Relaxed point defects in MgGa2Te4 (I-4)

Each is one defect in a periodic cell, named by the atoms that it adds and removes. Nearby atoms may have rearranged, and its site needn't be the most stable one. Unless it was free, the lattice is the bulk crystal's, which may come from another functional.

One Te vacancy (Ga16Mg8Te31, charge -1, atomic moments summing to 0.6 μB), relaxed in r2SCAN:
55
Lattice="-12.4486 0 0 0 -12.4486 0 -6.2243 6.2243 11.8118" pbc="T T T"
Ga -3.135 -9.29 0.006
Mg -12.462 -6.266 0.031
Ga -3.034 -3.04 0
Ga -9.659 -9.717 0.087
Mg -6.318 -6.244 0.052
Ga -9.382 -3.057 0.051
Mg -12.026 -11.778 0.393
Te -8.028 -7.973 1.518
Te -1.545 -1.468 1.527
Te -4.549 -10.879 1.588
Te -1.65 -7.879 1.634
Te -10.779 -4.639 1.628
Te -4.516 -4.609 1.569
Te -7.86 -1.557 1.605
Ga -12.364 -9.739 2.616
Ga -6.278 -9.35 2.891
Ga -12.46 -3.067 2.931
Ga -6.192 -3.101 2.949
Te -11.007 -7.871 4.16
Te -4.731 -7.668 4.24
Te -13.957 -4.764 4.306
Te -7.739 -4.784 4.278
Te -10.937 -1.378 4.288
Te -4.695 -1.43 4.339
Te -14.042 1.355 4.315
Te -7.771 1.443 4.317
Mg -3.129 -9.346 5.836
Ga -12.426 -6.346 5.806
Mg -9.361 -9.309 5.893
Ga -6.21 -6.231 5.882
Mg -15.534 -3.109 5.941
Mg -9.344 -3.093 5.86
Ga -12.499 0.006 5.924
Ga -6.244 0.014 5.932
Te -10.972 -4.782 7.427
Te -13.891 -7.817 7.469
Te -7.615 -7.777 7.498
Te -4.766 -4.722 7.497
Te -7.68 -1.541 7.513
Te -11.029 1.543 7.505
Te -4.79 1.567 7.516
Te -13.877 -1.537 7.571
Ga -15.509 -6.248 8.857
Ga -9.237 -6.204 8.874
Ga -15.592 0.002 8.894
Ga -9.365 0.005 8.866
Te -14.031 -4.54 10.177
Te -17.103 -1.671 10.235
Te -10.911 -1.65 10.224
Te -14.093 1.722 10.249
Te -7.802 1.655 10.221
Te -10.801 4.581 10.194
Te -7.762 -4.504 10.296
Te -17.118 4.839 10.473
Mg -12.437 -6.208 11.761
